Relaxed structures: Pm-3m NdB6(111) on Fm-3m Al(111)

1 cell of NdB6(111) on 4 of Al(111), with [1-10] along [10-1]; the film is strained by −3.5% and −3.5% in the plane and +2.7% along its normal. The learned potential PET-MAD placed the film on the substrate, for up to three pairs of terminations. DFT then relaxed up to 6 Å on each side of the interface, with the rest of the substrate held and the rest of the film rigid, and the same atoms of each slab alone.

The interface (24 Al, 30 B and 5 Nd atoms), relaxed in r2SCAN+rVV10:
59
Lattice="5.6254 0 0 -2.8127 4.8717 0 0 0 38.4" pbc="T T F"
Al 1.405 0.803 7.108
Al 4.217 0.803 7.108
Al -0.002 3.239 7.108
Al 2.811 3.239 7.108
Al 0.002 1.62 9.426
Al 2.814 1.62 9.426
Al -1.405 4.056 9.426
Al 1.408 4.056 9.426
Al 0 0 11.723
Al 2.813 0 11.723
Al -1.406 2.436 11.723
Al 1.406 2.436 11.723
Al 1.406 0.812 14.019
Al 4.219 0.812 14.019
Al 0 3.248 14.019
Al 2.813 3.248 14.019
Al 0.017 1.646 16.325
Al 2.782 1.643 16.314
Al 1.398 4.036 16.325
Al -1.407 4.062 16.321
Al 2.826 0.033 18.549
Al 4.2 2.412 18.549
Al 5.588 0.024 18.551
Al 1.392 2.447 19.103
B 1.394 0.217 20.339
B -0.533 3.559 20.332
B 3.325 3.56 20.339
Nd 4.213 0.819 21.3
B 1.397 1.418 21.514
B 0.508 2.958 21.512
B 2.286 2.957 21.514
B 0.53 1.946 22.954
B 2.26 1.944 22.955
B 1.398 3.445 22.954
Nd -1.422 4.072 23.423
B -0.547 1.324 24.028
B 3.339 1.321 24.03
B 1.399 4.689 24.028
B 3.345 0.319 25.461
B 5.075 0.326 25.46
B 4.203 1.82 25.461
Nd 1.398 2.445 25.97
B -1.425 3.076 26.514
B -2.271 4.573 26.514
B -0.552 4.556 26.515
B 1.399 0.191 27.954
B -0.559 3.569 27.956
B 3.345 3.576 27.955
Nd 4.213 0.819 28.491
B 1.399 1.462 28.99
B 0.542 2.936 28.994
B 2.246 2.94 28.992
B 0.557 1.957 30.465
B 2.239 1.959 30.463
B 1.396 3.412 30.469
Nd -1.418 4.067 30.867
B -0.619 1.277 31.316
B 3.416 1.278 31.309
B 1.399 4.774 31.313

The strained slab of Pm-3m NdB6(111) alone (30 B and 5 Nd atoms), relaxed in r2SCAN+rVV10:
35
Lattice="5.6254 0 0 -2.8127 4.8717 0 0 0 24" pbc="T T F"
B 1.404 0.117 6.618
B -0.607 3.603 6.626
B 3.417 3.602 6.618
Nd 4.222 0.813 7.199
B 1.406 1.45 7.527
B 0.546 2.937 7.537
B 2.263 2.933 7.527
B 0.544 1.939 8.983
B 2.273 1.937 8.984
B 1.412 3.437 8.983
Nd -1.403 4.062 9.469
B -0.535 1.317 10.048
B 3.35 1.315 10.046
B 1.412 4.681 10.048
B 3.356 0.311 11.472
B 5.088 0.319 11.472
B 4.216 1.815 11.471
Nd 1.408 2.44 11.982
B -1.415 3.071 12.525
B -2.261 4.568 12.526
B -0.543 4.551 12.526
B 1.409 0.186 13.966
B -0.549 3.564 13.968
B 3.355 3.571 13.966
Nd 4.223 0.814 14.503
B 1.409 1.456 15.002
B 0.552 2.93 15.005
B 2.256 2.935 15.003
B 0.567 1.952 16.477
B 2.249 1.954 16.474
B 1.406 3.407 16.48
Nd -1.408 4.062 16.878
B -0.609 1.272 17.328
B 3.425 1.273 17.32
B 1.409 4.769 17.324
